Relaxed structures from a DFT study of these cases:
- the reaction Hf* + F* + Hacac(g) → Hf(acac)* + HF(g) at a top Hf atom (originally bonded to 6 F) on amorphous HfF4
- the reaction Hf(acac)* + 3 F* → Hf vacancy + HfF3(acac)(g) at a top Hf atom (originally bonded to 6 F) on amorphous HfF4
- the reaction Hf* + 4 F* → Hf vacancy + HfF4(g) at a top Hf atom (originally bonded to 6 F) on amorphous HfF4
- the reaction Hf* + 4 F* + Hacac(g) → Hf vacancy + HfF3(acac)(g) + HF(g) at a top Hf atom (originally bonded to 6 F) on amorphous HfF4
- the reaction Hf* + F* + Sn(acac)2(g) → Hf(acac)* + SnF(acac)(g) at a top Hf atom (originally bonded to 6 F) on amorphous HfF4
- the reaction Hf* + 4 F* + Sn(acac)2(g) → Hf vacancy + HfF3(acac)(g) + SnF(acac)(g) at a top Hf atom (originally bonded to 6 F) on amorphous HfF4
- a top Hf atom (originally bonded to 6 F) carrying 1 acac (the surface has 1 F fewer) on amorphous HfF4

They can include metastable forms and reference structures, such as a clean host or a free molecule. Learned potentials proposed many of the starting structures, and made any amorphous part.

A slab (C5F83H7Hf21O2), relaxed in r2SCAN+rVV10 with the first 41 atoms held:
118
Lattice="11.8 0 0 0 11.8 0 0 0 30" pbc="T T F"
F 5.717 9.584 6
F 1.492 7.548 6.907
F 9.397 2.659 7.144
F 1.214 11.111 7.293
F 5.964 4.958 7.647
F 2.848 3.16 7.697
F 9.274 11.02 7.718
F 5.382 11.571 7.737
F 3.58 6.214 7.822
F 3.494 8.928 7.803
Hf 5.394 9.531 7.841
F 5.854 7.575 8.051
F 11.416 1.073 8.326
F 5.754 2.096 8.572
F 0.294 3.442 8.555
F 7.288 9.639 8.612
F 8.407 6.707 8.658
Hf 2.073 7.484 8.687
Hf 10.201 2.698 8.822
F 10.072 4.825 8.817
F 11.653 7.276 8.796
F 3.118 0.094 8.944
F 1.584 5.478 9.087
Hf 5.205 5.897 9.073
Hf 1.021 11.507 9.11
F 1.482 9.423 9.271
Hf 2.189 3.504 9.42
Hf 8.826 10.73 9.517
Hf 5.036 0.693 9.615
F 9.318 0.978 9.594
F 9.474 8.8 9.646
Hf 9.971 6.732 9.745
F 4.931 10.3 9.732
F 11.016 10.793 9.744
F 8.427 3.249 9.844
F 3.878 7.447 9.807
F 1.375 1.622 9.867
F 7.02 11.754 9.894
F 3.743 4.77 10.005
F 3.712 2.307 10.123
F 6.196 4.356 10.172
F 6.238 6.865 10.565
F 10.858 2.758 10.871
F 1.634 7.346 10.861
F 10.911 5.32 10.983
F 1.72 11.206 11.123
F 6.019 1.931 11.167
F 1.301 3.786 11.303
F 8.687 6.63 11.338
F 11.055 7.747 11.266
F 4.155 0.217 11.478
Hf 7.337 3.413 11.549
F 7.434 8.932 11.478
F 9.028 11.06 11.588
F 8.39 1.658 12.035
F 11.295 0.398 12.121
F 9.136 4.083 12.191
F 6.863 5.191 12.42
Hf 11.339 3.985 12.473
Hf 7.04 7.314 12.45
F 2.295 9.209 12.488
Hf 0.784 7.748 12.661
F 0.671 5.699 12.786
F 11.553 9.552 12.824
Hf 2.88 11.122 12.784
F 5.093 7.03 12.895
F 4.643 10.048 12.856
F 2.359 1.338 13.016
Hf 9.68 0.496 13.117
F 4.048 4.414 13.324
F 10.507 2.387 13.459
F 6.756 2.956 13.504
F 2.544 6.925 13.542
F 10.858 7.313 13.711
F 4.593 1.451 13.795
F 1.102 3.371 13.755
F 8.364 6.82 13.92
F 6.741 8.792 13.913
F 6.555 11.535 13.926
F 9.46 10.449 14.008
F 1.274 11.059 14.047
F 10.483 4.916 14.069
Hf 3.051 2.841 14.319
F 8.362 1.232 14.631
Hf 4.077 6.205 14.696
F 0.981 8.548 14.667
F 10.924 0.271 14.792
F 3.59 10.958 14.774
F 4.325 8.356 14.919
Hf 11.395 10.043 14.907
Hf 5.446 10.052 14.871
Hf 6.351 1.632 15.019
F 5.934 5.792 14.964
F 2.772 4.644 15.296
Hf 9.906 6.456 15.412
F 4.859 3.028 15.474
F 10.148 8.623 15.661
F 2.447 1.879 15.81
F 5.514 0.094 16.042
F 11.582 6.504 16.289
O 9.609 4.646 16.357
F 3.828 6.532 16.545
F 6.279 9.478 16.466
F 7.053 2.294 16.638
F 0.201 10.415 16.646
O 8.416 6.941 16.724
H 9.637 2.258 17.179
C 9.068 4.282 17.465
C 7.809 6.356 17.704
H 5.855 7.137 17.68
C 9.516 2.967 17.996
C 8.146 5.078 18.138
H 10.501 3.11 18.45
C 6.718 7.124 18.353
H 7.018 8.161 18.494
H 8.833 2.573 18.744
H 7.648 4.676 19.007
H 6.414 6.672 19.294

A slab (C5F83H7Hf21O2), relaxed in r2SCAN+rVV10 with the first 41 atoms held:
118
Lattice="11.8 0 0 0 11.8 0 0 0 30" pbc="T T F"
F 5.717 9.584 6
F 1.492 7.548 6.907
F 9.397 2.659 7.144
F 1.214 11.111 7.293
F 5.964 4.958 7.647
F 2.848 3.16 7.697
F 9.274 11.02 7.718
F 5.382 11.571 7.737
F 3.58 6.214 7.822
F 3.494 8.928 7.803
Hf 5.394 9.531 7.841
F 5.854 7.575 8.051
F 11.416 1.073 8.326
F 5.754 2.096 8.572
F 0.294 3.442 8.555
F 7.288 9.639 8.612
F 8.407 6.707 8.658
Hf 2.073 7.484 8.687
Hf 10.201 2.698 8.822
F 10.072 4.825 8.817
F 11.653 7.276 8.796
F 3.118 0.094 8.944
F 1.584 5.478 9.087
Hf 5.205 5.897 9.073
Hf 1.021 11.507 9.11
F 1.482 9.423 9.271
Hf 2.189 3.504 9.42
Hf 8.826 10.73 9.517
Hf 5.036 0.693 9.615
F 9.318 0.978 9.594
F 9.474 8.8 9.646
Hf 9.971 6.732 9.745
F 4.931 10.3 9.732
F 11.016 10.793 9.744
F 8.427 3.249 9.844
F 3.878 7.447 9.807
F 1.375 1.622 9.867
F 7.02 11.754 9.894
F 3.743 4.77 10.005
F 3.712 2.307 10.123
F 6.196 4.356 10.172
F 6.256 6.853 10.555
F 10.858 2.759 10.87
F 1.639 7.353 10.86
F 10.909 5.316 10.98
F 1.72 11.212 11.125
F 6.018 1.926 11.169
F 1.307 3.779 11.306
F 8.673 6.627 11.331
F 11.055 7.743 11.275
F 4.154 0.226 11.478
Hf 7.341 3.405 11.54
F 7.419 8.903 11.547
F 9.026 11.055 11.589
F 8.394 1.65 12.031
F 11.296 0.397 12.115
F 9.136 4.078 12.197
F 6.856 5.173 12.402
Hf 11.341 3.99 12.471
Hf 7.008 7.277 12.494
F 2.304 9.219 12.49
F 4.995 7.115 12.744
Hf 0.793 7.759 12.657
F 0.68 5.704 12.762
F 11.559 9.559 12.824
Hf 2.878 11.137 12.784
F 4.641 10.073 12.868
F 2.377 1.362 13.019
Hf 9.684 0.495 13.114
F 4.131 4.44 13.298
F 10.516 2.387 13.456
F 6.774 2.953 13.503
F 2.533 6.926 13.561
F 10.908 7.317 13.739
F 4.604 1.468 13.806
F 1.115 3.385 13.756
F 8.443 6.864 13.894
F 6.699 8.767 13.961
F 9.468 10.451 14.01
F 1.268 11.087 14.037
F 6.558 11.525 13.952
F 10.5 4.921 14.072
Hf 3.071 2.88 14.306
F 8.365 1.233 14.633
F 6.092 6.073 14.648
Hf 4.146 6.237 14.59
F 1.005 8.579 14.67
F 10.922 0.278 14.795
F 3.575 10.975 14.783
F 4.267 8.365 14.898
Hf 5.421 10.057 14.886
Hf 11.404 10.052 14.908
Hf 6.36 1.637 15.022
F 2.794 4.708 15.222
F 4.894 3.088 15.445
Hf 9.919 6.464 15.416
F 10.166 8.633 15.671
F 2.492 1.938 15.815
F 5.508 0.112 16.051
O 9.593 4.651 16.346
F 11.583 6.502 16.316
F 4.157 6.392 16.477
F 6.176 9.467 16.514
F 7.054 2.305 16.642
F 0.213 10.434 16.645
O 8.438 6.962 16.735
H 9.607 2.264 17.177
C 9.081 4.299 17.472
C 7.862 6.394 17.744
H 5.928 7.213 17.788
C 9.525 2.979 17.994
C 8.196 5.112 18.173
H 10.528 3.109 18.413
C 6.812 7.185 18.431
H 7.14 8.217 18.554
H 8.863 2.598 18.768
H 7.725 4.724 19.063
H 6.537 6.745 19.386

A slab (C5F83H7Hf21O2), relaxed in r2SCAN+rVV10 with the first 41 atoms held:
118
Lattice="11.8 0 0 0 11.8 0 0 0 30" pbc="T T F"
F 5.717 9.584 6
F 1.492 7.548 6.907
F 9.397 2.659 7.144
F 1.214 11.111 7.293
F 5.964 4.958 7.647
F 2.848 3.16 7.697
F 9.274 11.02 7.718
F 5.382 11.571 7.737
F 3.58 6.214 7.822
F 3.494 8.928 7.803
Hf 5.394 9.531 7.841
F 5.854 7.575 8.051
F 11.416 1.073 8.326
F 5.754 2.096 8.572
F 0.294 3.442 8.555
F 7.288 9.639 8.612
F 8.407 6.707 8.658
Hf 2.073 7.484 8.687
Hf 10.201 2.698 8.822
F 10.072 4.825 8.817
F 11.653 7.276 8.796
F 3.118 0.094 8.944
F 1.584 5.478 9.087
Hf 5.205 5.897 9.073
Hf 1.021 11.507 9.11
F 1.482 9.423 9.271
Hf 2.189 3.504 9.42
Hf 8.826 10.73 9.517
Hf 5.036 0.693 9.615
F 9.318 0.978 9.594
F 9.474 8.8 9.646
Hf 9.971 6.732 9.745
F 4.931 10.3 9.732
F 11.016 10.793 9.744
F 8.427 3.249 9.844
F 3.878 7.447 9.807
F 1.375 1.622 9.867
F 7.02 11.754 9.894
F 3.743 4.77 10.005
F 3.712 2.307 10.123
F 6.196 4.356 10.172
F 6.239 6.865 10.563
F 10.858 2.758 10.87
F 1.634 7.346 10.861
F 10.912 5.321 10.983
F 1.721 11.207 11.123
F 6.02 1.932 11.167
F 1.302 3.786 11.303
F 8.687 6.631 11.337
F 11.055 7.748 11.266
F 4.155 0.218 11.478
Hf 7.337 3.414 11.549
F 7.433 8.932 11.478
F 9.028 11.061 11.589
F 8.391 1.658 12.035
F 11.294 0.398 12.121
F 9.136 4.083 12.19
F 6.863 5.192 12.42
Hf 7.039 7.314 12.45
Hf 11.339 3.985 12.473
F 2.295 9.209 12.488
Hf 0.784 7.748 12.661
F 0.671 5.698 12.786
F 11.553 9.552 12.825
Hf 2.88 11.122 12.784
F 5.09 7.034 12.889
F 4.644 10.05 12.857
F 2.361 1.338 13.018
Hf 9.68 0.496 13.117
F 4.051 4.416 13.323
F 10.508 2.387 13.459
F 6.759 2.958 13.505
F 2.544 6.926 13.541
F 10.859 7.312 13.711
F 4.596 1.455 13.796
F 1.104 3.371 13.755
F 8.366 6.822 13.918
F 6.74 8.791 13.913
F 6.556 11.536 13.927
F 9.46 10.45 14.009
F 1.274 11.06 14.047
F 10.483 4.915 14.069
Hf 3.053 2.845 14.319
F 8.363 1.233 14.633
Hf 4.079 6.209 14.693
F 0.981 8.548 14.667
F 10.925 0.271 14.793
F 3.591 10.961 14.774
F 4.325 8.358 14.916
Hf 11.396 10.043 14.907
Hf 5.447 10.054 14.871
Hf 6.352 1.635 15.021
F 5.939 5.802 14.954
F 2.775 4.647 15.295
Hf 9.904 6.456 15.41
F 4.863 3.034 15.474
F 10.149 8.623 15.662
F 2.453 1.883 15.813
F 5.516 0.096 16.043
F 11.581 6.502 16.285
O 9.604 4.646 16.354
F 3.834 6.535 16.541
F 6.278 9.478 16.466
F 7.053 2.297 16.641
F 0.205 10.415 16.646
O 8.414 6.942 16.722
H 9.619 2.258 17.184
C 9.072 4.286 17.467
C 7.812 6.36 17.708
H 5.864 7.158 17.687
C 9.522 2.973 17.999
C 8.154 5.084 18.144
H 10.519 3.112 18.429
C 6.725 7.13 18.361
H 7.036 8.164 18.511
H 8.854 2.587 18.765
H 7.664 4.686 19.019
H 6.418 6.674 19.299

A slab (C5F83H7Hf21O2), relaxed in r2SCAN+rVV10 with the first 41 atoms held:
118
Lattice="11.8 0 0 0 11.8 0 0 0 30" pbc="T T F"
F 5.717 9.584 6
F 1.492 7.548 6.907
F 9.397 2.659 7.144
F 1.214 11.111 7.293
F 5.964 4.958 7.647
F 2.848 3.16 7.697
F 9.274 11.02 7.718
F 5.382 11.571 7.737
F 3.58 6.214 7.822
F 3.494 8.928 7.803
Hf 5.394 9.531 7.841
F 5.854 7.575 8.051
F 11.416 1.073 8.326
F 5.754 2.096 8.572
F 0.294 3.442 8.555
F 7.288 9.639 8.612
F 8.407 6.707 8.658
Hf 2.073 7.484 8.687
Hf 10.201 2.698 8.822
F 10.072 4.825 8.817
F 11.653 7.276 8.796
F 3.118 0.094 8.944
F 1.584 5.478 9.087
Hf 5.205 5.897 9.073
Hf 1.021 11.507 9.11
F 1.482 9.423 9.271
Hf 2.189 3.504 9.42
Hf 8.826 10.73 9.517
Hf 5.036 0.693 9.615
F 9.318 0.978 9.594
F 9.474 8.8 9.646
Hf 9.971 6.732 9.745
F 4.931 10.3 9.732
F 11.016 10.793 9.744
F 8.427 3.249 9.844
F 3.878 7.447 9.807
F 1.375 1.622 9.867
F 7.02 11.754 9.894
F 3.743 4.77 10.005
F 3.712 2.307 10.123
F 6.196 4.356 10.172
F 6.265 6.867 10.519
F 10.857 2.75 10.873
F 1.654 7.363 10.865
F 10.896 5.31 10.999
F 1.709 11.211 11.126
F 6.042 1.951 11.171
F 1.319 3.735 11.303
F 8.663 6.674 11.321
F 11.069 7.737 11.266
F 4.131 0.248 11.484
F 7.357 8.959 11.46
Hf 7.363 3.433 11.555
F 9.02 11.068 11.592
F 8.423 1.68 12.033
F 11.307 0.327 12.146
F 9.172 4.102 12.266
F 6.888 5.228 12.377
Hf 6.944 7.35 12.445
Hf 11.383 3.973 12.475
F 2.264 9.218 12.519
F 4.909 7.197 12.634
F 0.76 5.673 12.692
Hf 0.787 7.73 12.658
Hf 2.849 11.147 12.792
F 11.487 9.487 12.863
F 4.608 10.114 12.873
Hf 9.682 0.499 13.119
F 2.4 1.345 13.113
F 4.217 4.503 13.32
F 10.594 2.348 13.437
F 6.801 2.997 13.506
F 2.521 6.945 13.619
F 1.203 3.398 13.745
F 10.932 7.129 13.704
F 4.654 1.561 13.828
F 8.468 7.206 13.794
F 6.648 8.903 13.863
F 9.42 10.471 14.026
F 6.568 11.605 13.958
F 1.242 11.026 14.064
F 10.736 4.768 14.229
Hf 3.135 2.928 14.342
Hf 4.203 6.308 14.531
F 6.179 6.364 14.46
F 8.406 1.283 14.634
F 0.935 8.519 14.701
F 10.915 0.256 14.821
F 3.572 11.053 14.786
F 4.26 8.434 14.89
Hf 11.351 10.032 14.908
Hf 5.424 10.14 14.881
Hf 6.422 1.714 15.068
F 2.848 4.774 15.218
Hf 9.709 6.345 15.229
F 8.457 4.907 15.266
F 4.963 3.167 15.485
F 10.127 8.547 15.533
F 2.556 2.03 15.876
F 5.521 0.171 16.055
O 11.36 6.18 16.433
F 4.314 6.402 16.417
F 6.233 9.5 16.47
F 7.116 2.276 16.716
F 0.118 10.281 16.694
O 8.846 6.851 17.013
H 1.808 7.46 17.233
C 11.656 6.753 17.552
H 1.738 5.778 17.709
C 1.3 6.758 17.902
C 9.334 7.363 18.085
C 10.7 7.344 18.376
H 7.809 8.763 18.473
H 1.48 7.065 18.929
C 8.342 7.973 19.008
H 7.593 7.223 19.269
H 11.033 7.793 19.299
H 8.802 8.373 19.908
